Relaxed structures from a DFT study of O on an outer site of N in free-standing monolayer MoSi2N4

They can include metastable forms and reference structures, such as a clean host or a free molecule. Learned potentials proposed many of the starting structures, and made any amorphous part.

A slab (Mo36N143OSi72, charge -1), relaxed in rev-vdW-DF2:
252
Lattice="17.4158 0 0 -8.7079 15.0825 0 0 0 23" pbc="T T F"
N 7.261 0.835 7.748
N 8.71 3.353 7.749
N 1.447 0.839 7.772
N 4.356 0.837 7.754
N 10.164 0.836 7.751
N 13.067 0.838 7.764
N 15.968 0.84 7.781
N -0.001 3.348 7.78
N 2.902 3.355 7.754
N 5.807 3.353 7.75
N 11.612 3.354 7.753
N 14.515 3.352 7.767
N -1.452 5.862 7.773
N 1.45 5.863 7.77
N 4.355 5.87 7.756
N 7.258 5.871 7.755
N 10.16 5.872 7.756
N 13.062 5.87 7.76
N -2.904 8.381 7.769
N -0.001 8.376 7.769
N 2.903 8.378 7.766
N 5.807 8.384 7.764
N 8.71 8.387 7.765
N 11.61 8.386 7.765
N -4.356 10.898 7.774
N -1.451 10.891 7.768
N 1.453 10.89 7.766
N 4.357 10.894 7.767
N 7.26 10.898 7.772
N 10.16 10.901 7.775
N -5.807 13.411 7.774
N -2.901 13.405 7.761
N 0.003 13.403 7.76
N 2.907 13.405 7.762
N 5.81 13.409 7.772
N 8.708 13.411 7.775
Si 0.001 1.675 8.299
Si 2.904 1.677 8.263
Si 5.809 1.675 8.257
Si 8.711 1.675 8.255
Si 11.613 1.677 8.261
Si 14.517 1.677 8.28
Si -1.451 4.186 8.284
Si 1.452 4.186 8.28
Si 4.355 4.192 8.26
Si 7.258 4.193 8.259
Si 10.16 4.194 8.258
Si 13.062 4.193 8.265
Si -2.903 6.705 8.275
Si 0 6.7 8.279
Si 2.903 6.702 8.273
Si 5.806 6.707 8.267
Si 8.708 6.71 8.266
Si 11.61 6.71 8.267
Si -4.355 9.222 8.278
Si -1.451 9.216 8.277
Si 1.452 9.215 8.275
Si 4.355 9.218 8.274
Si 7.258 9.223 8.276
Si 10.16 9.225 8.277
Si -5.806 11.738 8.289
Si -2.902 11.733 8.278
Si 0.001 11.729 8.273
Si 2.905 11.73 8.273
Si 5.808 11.734 8.279
Si 8.71 11.738 8.287
Si -7.258 14.248 8.288
Si -4.352 14.246 8.274
Si -1.449 14.243 8.266
Si 1.454 14.243 8.265
Si 4.357 14.245 8.274
Si 7.26 14.247 8.29
N 0.001 1.672 10.044
N 2.905 1.682 9.996
N 5.821 1.672 9.994
N 8.714 1.675 9.995
N 11.61 1.677 10
N 14.519 1.681 10.019
N -1.451 4.179 10.026
N 1.448 4.179 10.02
N 4.355 4.197 9.998
N 7.259 4.197 9.998
N 10.159 4.199 9.998
N 13.061 4.198 10.005
N -2.903 6.704 10.015
N 0 6.695 10.019
N 2.9 6.697 10.014
N 5.803 6.707 10.008
N 8.706 6.714 10.006
N 11.609 6.714 10.007
N -4.356 9.224 10.018
N -1.451 9.214 10.017
N 1.451 9.211 10.015
N 4.353 9.215 10.014
N 7.256 9.224 10.015
N 10.16 9.229 10.017
N -5.808 11.743 10.03
N -2.902 11.731 10.018
N 0.002 11.726 10.013
N 2.903 11.728 10.013
N 5.806 11.733 10.019
N 8.712 11.743 10.026
N -4.343 14.239 10.012
N -1.446 14.241 10.006
N 1.454 14.241 10.006
N 4.355 14.244 10.013
N -7.264 14.251 10.026
N 7.26 14.25 10.029
Mo 2.911 0.005 11.242
Mo 8.712 0 11.248
Mo 4.371 2.518 11.226
Mo 7.267 2.518 11.238
Mo 10.159 2.52 11.24
Mo 13.055 2.521 11.246
Mo 5.805 5.029 11.249
Mo 8.708 5.036 11.245
Mo 11.607 5.036 11.248
Mo 0.005 0.002 11.293
Mo 5.813 0 11.254
Mo 11.61 0.001 11.252
Mo 14.509 0.002 11.263
Mo -1.448 2.509 11.288
Mo 1.461 2.506 11.275
Mo 0 5.019 11.268
Mo 2.902 5.018 11.26
Mo 14.511 5.028 11.26
Mo -4.356 7.547 11.258
Mo -1.451 7.537 11.263
Mo 1.451 7.533 11.262
Mo 4.351 7.537 11.258
Mo 7.254 7.546 11.257
Mo 10.157 7.551 11.256
Mo -5.807 10.066 11.27
Mo -2.901 10.055 11.263
Mo 0.001 10.05 11.261
Mo 2.902 10.051 11.26
Mo 5.803 10.056 11.262
Mo 8.707 10.064 11.264
Mo -7.257 12.588 11.284
Mo -4.352 12.573 11.27
Mo -1.448 12.567 11.259
Mo 1.453 12.566 11.257
Mo 4.353 12.568 11.261
Mo 7.257 12.573 11.271
N 2.956 1.682 12.447
N 5.83 1.684 12.486
N 8.718 1.683 12.485
N 11.6 1.684 12.489
N 14.479 1.686 12.494
N -1.46 4.192 12.514
N 1.45 4.174 12.513
N 4.358 4.176 12.494
N 7.262 4.193 12.488
N 10.156 4.197 12.488
N 13.05 4.197 12.495
N -2.907 6.704 12.505
N 0.001 6.694 12.511
N 2.901 6.692 12.504
N 5.802 6.699 12.502
N 8.705 6.708 12.498
N 11.606 6.71 12.499
N -4.354 9.219 12.508
N -1.449 9.212 12.508
N 1.452 9.209 12.506
N 4.351 9.211 12.505
N 7.253 9.219 12.507
N 10.157 9.223 12.508
N -5.804 11.744 12.527
N -2.896 11.728 12.508
N 0.003 11.726 12.504
N 2.901 11.726 12.505
N 5.8 11.729 12.509
N 8.707 11.734 12.512
N -1.442 14.245 12.499
N 1.452 14.245 12.499
N 4.348 14.246 12.505
N 7.244 14.246 12.517
N -7.242 14.29 12.536
N -4.351 14.254 12.513
N 0.024 1.653 12.592
Si 2.973 1.452 14.184
Si 5.872 1.678 14.234
Si 8.725 1.677 14.226
Si 11.582 1.679 14.231
Si 14.423 1.682 14.23
Si 4.329 4.122 14.243
Si 7.257 4.194 14.231
Si 10.15 4.2 14.23
Si 13.039 4.203 14.238
Si -2.911 6.708 14.247
Si 2.897 6.664 14.249
Si 5.793 6.684 14.245
Si 8.701 6.713 14.24
Si 11.601 6.717 14.242
Si 1.453 9.196 14.249
Si 4.35 9.2 14.249
Si 0.004 11.718 14.248
Si 2.902 11.717 14.248
Si -1.442 14.237 14.244
Si 1.451 14.236 14.242
Si 1.454 4.109 14.261
Si -1.478 4.192 14.257
Si 0.005 6.674 14.255
Si -4.357 9.227 14.251
Si -1.448 9.205 14.251
Si 7.254 9.226 14.251
Si 10.153 9.236 14.252
Si -2.899 11.727 14.253
Si 5.805 11.726 14.254
Si -5.814 11.761 14.282
Si 8.722 11.785 14.261
Si 4.346 14.236 14.25
Si 7.263 14.239 14.274
Si -4.352 14.252 14.275
Si -7.137 14.501 14.334
Si -0.156 1.665 14.356
N 7.309 0.83 14.738
N 10.155 0.832 14.742
N 13 0.833 14.747
N 15.795 0.831 14.747
N 2.893 3.227 14.718
N 5.824 3.35 14.737
N 8.709 3.355 14.733
N 11.592 3.357 14.737
N 14.474 3.359 14.744
N 4.346 5.82 14.743
N 7.257 5.866 14.744
N 10.152 5.873 14.742
N 13.048 5.875 14.747
N 5.802 8.366 14.75
N -2.882 13.394 14.747
N 0.008 13.393 14.748
N 8.742 13.444 14.728
N 4.507 0.829 14.782
N -0.046 3.354 14.783
N 1.451 5.814 14.751
N -1.466 5.866 14.758
N 2.901 8.35 14.75
N -2.907 8.38 14.754
N 0.003 8.357 14.754
N 8.705 8.384 14.751
N 11.605 8.388 14.751
N -4.351 10.895 14.756
N -1.445 10.879 14.753
N 1.453 10.874 14.752
N 4.351 10.876 14.752
N 7.262 10.901 14.751
N 10.155 10.901 14.761
N -5.785 13.408 14.822
N 2.896 13.393 14.75
N 5.79 13.395 14.756
O 0.835 0.727 15.252
